Relaxed surfaces of WHfO4 (P21/c)

Miller indices refer to the conventional cell with roughly a = 11.9 Å, b = 4.8 Å, c = 5.7 Å, beta = 121.7°. A slab's termination, or an adsorbate's site, needn't be the most stable one. Unless it was free, the lattice is the bulk crystal's, which may come from another functional.

A (011) slab (16 Hf, 64 O and 16 W atoms), relaxed in r2SCAN:
96
Lattice="7.53 0 0 2.6568 10.963 0 0 0 28.4859" pbc="T T F"
O 3.96 8.202 7.478
O 6.26 2.638 7.628
O 4.838 5.56 7.7
O 2.868 10.708 7.713
Hf 6.945 1.191 8.764
Hf 5.62 4.097 8.758
O 7.558 5.043 8.836
O 4.99 0.248 8.933
O 1.353 2.128 8.945
O 2.408 6.122 8.941
W 4.245 6.949 8.926
O 3.671 3.19 8.984
W 3.437 9.319 8.965
O 6.148 7.582 9.087
O 9.093 8.743 9.094
O 5.301 10.144 9.112
W 8.084 7.016 9.155
Hf 3.172 1.221 9.338
Hf 1.828 4.108 9.263
W 7.139 9.283 9.358
O 6.268 2.667 10.302
O 4.905 5.522 10.36
O 2.803 10.816 10.353
O 3.891 8.099 10.569
O 8.222 6.832 11.004
O 1.75 4.106 11.197
O 7.23 9.33 11.223
O 3.146 1.238 11.266
Hf 6.222 2.725 12.297
W 4.943 5.601 12.312
Hf 2.729 10.78 12.341
O 4.324 3.602 12.4
O 6.84 4.751 12.373
O 5.696 0.69 12.475
O 0.589 1.835 12.517
O 3.001 6.161 12.468
O 5.958 7.32 12.496
W 4.02 7.884 12.483
W 8.658 5.592 12.566
O 2.128 8.761 12.596
O 4.617 9.892 12.577
Hf 2.469 2.74 12.69
W 7.827 7.904 12.651
Hf 6.481 10.769 12.771
O 3.142 1.288 13.94
O 1.734 4.186 13.933
O 7.194 9.334 13.992
O 8.286 6.682 14.174
O 5.044 5.418 14.312
O 6.136 2.766 14.494
O 2.658 10.813 14.546
O 4.066 7.915 14.553
Hf 6.849 1.332 15.715
W 5.503 4.196 15.835
Hf 3.331 9.36 15.796
O 1.183 2.208 15.909
O 3.673 3.34 15.89
W 4.672 6.509 15.92
O 4.977 0.447 16.011
W 1.78 4.217 16.003
O 7.372 4.781 15.99
O 2.799 5.94 16.018
O 5.211 10.266 15.969
Hf 3.071 1.32 16.145
O 6.49 7.35 16.113
O 9.006 8.498 16.086
W 8.387 6.5 16.174
Hf 7.108 9.376 16.189
O 2.654 10.863 17.22
O 6.1 2.77 17.263
O 4.05 7.994 17.289
O 5.108 5.268 17.482
O 1.909 4.001 17.917
O 2.997 1.285 18.133
O 8.425 6.579 18.126
O 7.062 9.434 18.184
W 6.191 2.817 19.128
Hf 10.158 10.88 19.148
Hf 3.972 7.993 19.223
W 5.246 5.085 19.33
O 0.499 1.957 19.373
O 4.237 3.357 19.392
O 7.182 4.519 19.399
W 2.363 2.781 19.521
O 3.392 5.978 19.545
O 9.659 8.91 19.502
O 4.447 9.972 19.54
O 5.683 0.89 19.553
W 1.555 5.152 19.56
O 5.772 7.058 19.65
Hf 7.71 8.004 19.728
Hf 6.385 10.909 19.722
O 2.932 1.392 20.773
O 8.492 6.541 20.786
O 7.07 9.463 20.858
O 1.84 3.899 21.008

A (11-1) slab (12 Hf, 48 O and 12 W atoms), relaxed in r2SCAN:
72
Lattice="7.53 0 0 -0.5009 10.1596 0 0 0 26.982" pbc="T T F"
O 4.614 7.033 7.628
O 2.121 8.041 8.289
O 6.019 9.08 8.302
O 0.036 6.689 8.403
O 6.222 4.225 8.522
W 3.987 8.535 8.48
W 0.173 8.627 8.537
Hf 5.656 5.958 9.085
O 3.696 5.189 9.446
Hf 1.93 6.228 9.374
O 3.764 10.149 9.409
O 0.276 1.692 9.622
O 1.334 4.311 9.857
O 4.814 7.883 10.147
O 0.782 9.459 10.091
Hf 6.933 3.368 10.154
O 4.998 2.586 10.516
Hf 3.131 3.495 10.477
O 6.282 5.33 10.958
O 2.636 1.579 11.062
W 4.5 0.697 11.223
O 1.785 6.899 11.2
W 0.76 0.836 11.29
O 6.429 0.182 11.367
W 4.946 8.687 11.911
O 3 9.267 11.868
W 1.107 8.788 12.03
O 0.123 2.604 12.095
O 6.851 7.907 12.168
O 3.142 4.257 12.258
O 4.333 6.841 12.669
Hf 6.238 6.032 12.933
Hf 2.438 6.162 13.048
O 4.582 1.476 13.123
O 1.182 0.166 13.166
O 0.604 5.232 13.324
O 5.697 4.149 13.658
O 5.119 9.215 13.816
Hf 3.863 3.22 13.934
O 1.719 7.906 13.859
Hf 0.063 3.35 14.049
O 1.968 2.54 14.313
O 3.159 5.124 14.724
O 6.98 1.474 14.814
O 6.178 6.777 14.887
W 5.193 0.593 14.952
O 3.301 0.115 15.114
W 1.354 0.694 15.071
O -0.128 9.199 15.615
W 5.541 8.545 15.692
O 4.516 2.482 15.782
W 1.801 8.684 15.759
O 3.665 7.803 15.92
O 0.019 4.051 16.024
Hf 3.17 5.887 16.505
O 1.303 6.796 16.466
O 1.487 1.498 16.835
Hf 6.898 6.014 16.828
O 5.018 10.082 16.891
O 4.967 5.07 17.125
O 6.025 7.69 17.36
O 2.605 4.193 17.536
Hf 4.371 3.153 17.608
O 2.036 9.392 17.573
Hf 0.644 3.423 17.897
W 6.127 0.754 18.445
W 2.314 0.846 18.502
O 0.079 5.156 18.46
O 6.265 2.692 18.579
O 0.282 0.301 18.68
O 4.18 1.34 18.693
O 1.687 2.348 19.354

A (100) slab (8 Hf, 32 O and 8 W atoms), relaxed in r2SCAN:
48
Lattice="4.8762 0 0 0 5.7379 0 0 0 34.2456" pbc="T T F"
O 1.426 0.394 7.571
O 1.012 3.263 7.571
Hf 0.172 1.708 8.388
Hf 2.266 4.577 8.388
O 3.362 2.789 9.114
O 3.952 5.658 9.114
O 1.022 1.563 10.199
O 1.416 4.432 10.199
W 2.436 2.784 10.95
W 0.002 5.653 10.95
O 3.55 1.211 11.517
O 3.764 4.08 11.517
O 1.104 0.334 12.578
O 1.335 3.203 12.578
W 2.477 1.637 13.136
W 4.837 4.506 13.136
O 3.859 2.851 13.928
O 3.455 5.72 13.928
O 1.528 1.606 14.98
O 0.91 4.475 14.98
Hf 0.014 2.772 15.786
Hf 2.424 5.641 15.786
O 3.95 1.092 16.595
O 3.364 3.961 16.595
O 0.926 2.674 17.651
O 1.512 5.543 17.651
Hf 4.862 0.994 18.46
Hf 2.452 3.863 18.46
O 3.348 2.16 19.266
O 3.966 5.029 19.266
O 1.017 0.915 20.317
O 1.421 3.784 20.317
W 2.399 2.129 21.109
W 0.039 4.998 21.109
O 3.542 0.563 21.668
O 3.773 3.432 21.668
O 1.326 2.555 22.728
O 1.112 5.424 22.728
W 2.44 0.982 23.296
W 4.874 3.851 23.296
O 3.854 2.203 24.046
O 3.46 5.072 24.046
O 1.514 0.977 25.132
O 0.924 3.846 25.132
Hf 4.705 2.058 25.857
Hf 2.61 4.927 25.857
O 3.865 0.503 26.675
O 3.45 3.372 26.675

A (010) slab (12 Hf, 48 O and 12 W atoms), relaxed in r2SCAN:
72
Lattice="5.7379 0 0 -0.6573 10.1507 0 0 0 29.4193" pbc="T T F"
O 1.911 10.077 7.263
O 0.372 5.517 7.639
O 4.23 8.134 7.562
O 2.109 2.801 7.688
W 2.876 9.017 8.517
W 2.302 1.192 8.655
Hf 0.705 3.9 8.679
Hf 4.722 6.5 8.653
O 0.593 1.841 9.504
O 4.578 4.521 9.455
O 2.881 7.2 9.523
O 1.206 9.63 9.632
O 4.06 9.599 9.949
O 3.504 1.888 9.983
O 1.793 4.595 10.141
O 0.06 7.222 10.121
W 5.172 1.087 10.985
Hf 3.53 3.771 11.092
Hf 1.787 6.5 11.119
W -0.04 9.104 11.059
O 5.21 2.97 11.913
O 3.434 5.617 11.967
O 1.04 0.571 12.125
O 1.597 8.322 12.058
O 3.905 0.584 12.383
O 4.481 8.282 12.455
O 2.316 2.978 12.56
O 0.546 5.637 12.566
W 2.326 1.113 13.511
Hf 0.623 3.75 13.494
Hf 4.625 6.468 13.517
W 2.847 9.112 13.459
O 4.67 4.575 14.404
O 2.88 7.229 14.372
O 0.678 1.921 14.499
O 1.261 9.641 14.597
O 4.13 9.641 14.822
O 3.547 1.921 14.92
O 1.802 4.575 15.015
O 0.011 7.229 15.047
W 5.195 1.113 15.908
Hf 3.492 3.75 15.925
Hf 1.756 6.468 15.902
W -0.022 9.112 15.961
O 5.185 2.978 16.859
O 3.415 5.637 16.853
O 1.036 0.584 17.037
O 1.613 8.282 16.965
O 3.909 0.571 17.294
O 4.466 8.322 17.361
O 2.341 2.97 17.507
O 0.565 5.617 17.452
Hf 0.661 3.771 18.328
Hf 4.656 6.5 18.3
W 2.303 1.087 18.434
W 2.829 9.104 18.36
O 4.662 4.595 19.278
O 2.929 7.222 19.299
O 0.635 1.888 19.437
O 1.191 9.599 19.471
O 4.075 9.63 19.788
O 3.462 1.841 19.916
O 0.012 7.2 19.896
O 1.709 4.521 19.965
Hf 3.574 3.9 20.741
W 5.171 1.192 20.765
Hf 1.853 6.5 20.766
W 0.007 9.017 20.903
O 4.978 2.801 21.731
O 3.241 5.517 21.78
O 1.361 8.134 21.857
O 4.78 10.077 22.156
